Relaxed surfaces of TiTa2C2 (R-3m)

Miller indices refer to the conventional cell with roughly a = 3.1 Å, c = 22.2 Å. A slab's termination, or an adsorbate's site, needn't be the most stable one. Unless it was free, the lattice is the bulk crystal's, which may come from another functional.

A (01-15) slab (12 C, 12 Ta and 6 Ti atoms), relaxed in r2SCAN:
30
Lattice="3.11 0 0 1.555 8.6385 0 0 0 26.9079" pbc="T T F"
C 3.109 4.592 7.55
Ta 1.554 6.029 7.577
C 3.109 1.469 7.72
Ti 1.554 3.025 7.793
Ta 1.554 0.05 7.984
Ta 3.108 4.677 9.787
C 1.554 3.177 9.895
Ti 3.109 1.643 10.039
C 1.555 0.078 10.094
Ta 1.555 7.212 10.246
Ta 1.554 3.282 12.057
C 3.109 1.786 12.194
Ti 1.555 0.236 12.299
C 1.555 7.319 12.4
Ta 3.111 5.835 12.563
Ta 3.109 1.885 14.345
C 1.555 0.401 14.508
Ti 1.555 7.484 14.609
C 3.111 5.935 14.714
Ta 1.556 4.438 14.851
Ta 1.555 0.508 16.662
C 1.555 7.643 16.814
Ti 3.111 6.078 16.869
C 1.556 4.544 17.013
Ta 3.112 3.044 17.121
Ta 1.556 7.671 18.924
Ti 1.556 4.695 19.115
C 3.111 6.252 19.188
Ta 1.556 1.692 19.331
C 3.111 3.129 19.358

A (01-18) slab (12 C, 12 Ta and 6 Ti atoms), relaxed in r2SCAN:
30
Lattice="3.11 0 0 0 10.2984 0 0 0 25.4215" pbc="T T F"
Ta 0 3.568 7.58
C 1.555 4.975 7.596
Ti 0 6.525 7.99
C 1.555 8.094 8.073
Ta 0 9.5 8.416
Ta 1.555 1.61 9.365
C 0 3.126 9.58
Ti 1.555 4.667 9.866
C 0 6.199 10.065
Ta 1.555 7.676 10.288
Ta 0 10.053 11.313
C 1.555 1.239 11.48
Ti 0 2.777 11.735
C 1.555 4.314 12.001
Ta 0 5.805 12.188
Ta 1.555 8.185 13.233
C 0 9.676 13.42
Ti 1.555 0.914 13.686
C 0 2.452 13.941
Ta 1.555 3.937 14.109
Ta 0 6.313 15.134
C 1.555 7.791 15.357
Ti 0 9.323 15.555
C 1.555 0.566 15.842
Ta 0 2.081 16.057
Ta 1.555 4.49 17.006
C 0 5.896 17.349
Ti 1.555 7.465 17.432
Ta 1.555 0.123 17.842
C 0 9.014 17.826

A (0001) slab (4 C, 4 Ta and 2 Ti atoms), relaxed in r2SCAN:
10
Lattice="3.11 0 0 -1.555 2.6934 0 0 0 27.2187" pbc="T T F"
Ta 0 0 7.508
C 1.555 0.898 8.629
Ti 0 1.796 9.925
C 0 0 11.201
Ta 1.555 0.898 12.377
Ta 0 1.796 14.842
C 0 0 16.017
Ti 1.555 0.898 17.294
C 0 1.796 18.59
Ta 0 0 19.711

A (0 1 -1 11) slab (14 C, 14 Ta and 7 Ti atoms), relaxed in r2SCAN:
35
Lattice="3.11 0 0 1.555 12.3289 0 0 0 26.3799" pbc="T T F"
Ta 3.11 3.029 7.587
C 1.555 4.404 7.827
Ti 3.11 5.849 8.457
C 1.555 7.377 8.799
Ta 1.555 0.783 9.124
Ta 3.11 8.717 9.341
C 3.11 2.19 9.49
Ti 1.555 3.699 10.01
C 3.11 5.188 10.455
Ta 1.555 10.926 10.665
Ta 1.555 6.607 10.905
C 1.555 0.047 11.075
Ti 3.11 1.539 11.592
C 1.555 3.014 12.074
Ta 3.11 8.79 12.287
Ta 3.11 4.453 12.481
C 1.555 10.237 12.694
Ti 3.11 11.713 13.19
C 3.11 0.86 13.686
Ta 1.555 6.645 13.899
Ta 1.555 2.308 14.093
C 3.11 8.083 14.306
Ti 1.555 9.558 14.788
C 3.11 11.051 15.305
Ta 3.11 4.49 15.475
Ta 3.11 0.172 15.715
C 1.555 5.909 15.925
Ti 3.11 7.399 16.37
C 1.555 8.907 16.89
Ta 1.555 2.381 17.039
Ta 3.11 10.314 17.256
C 3.11 3.72 17.581
Ti 1.555 5.248 17.923
C 3.11 6.693 18.553
Ta 1.555 8.068 18.793
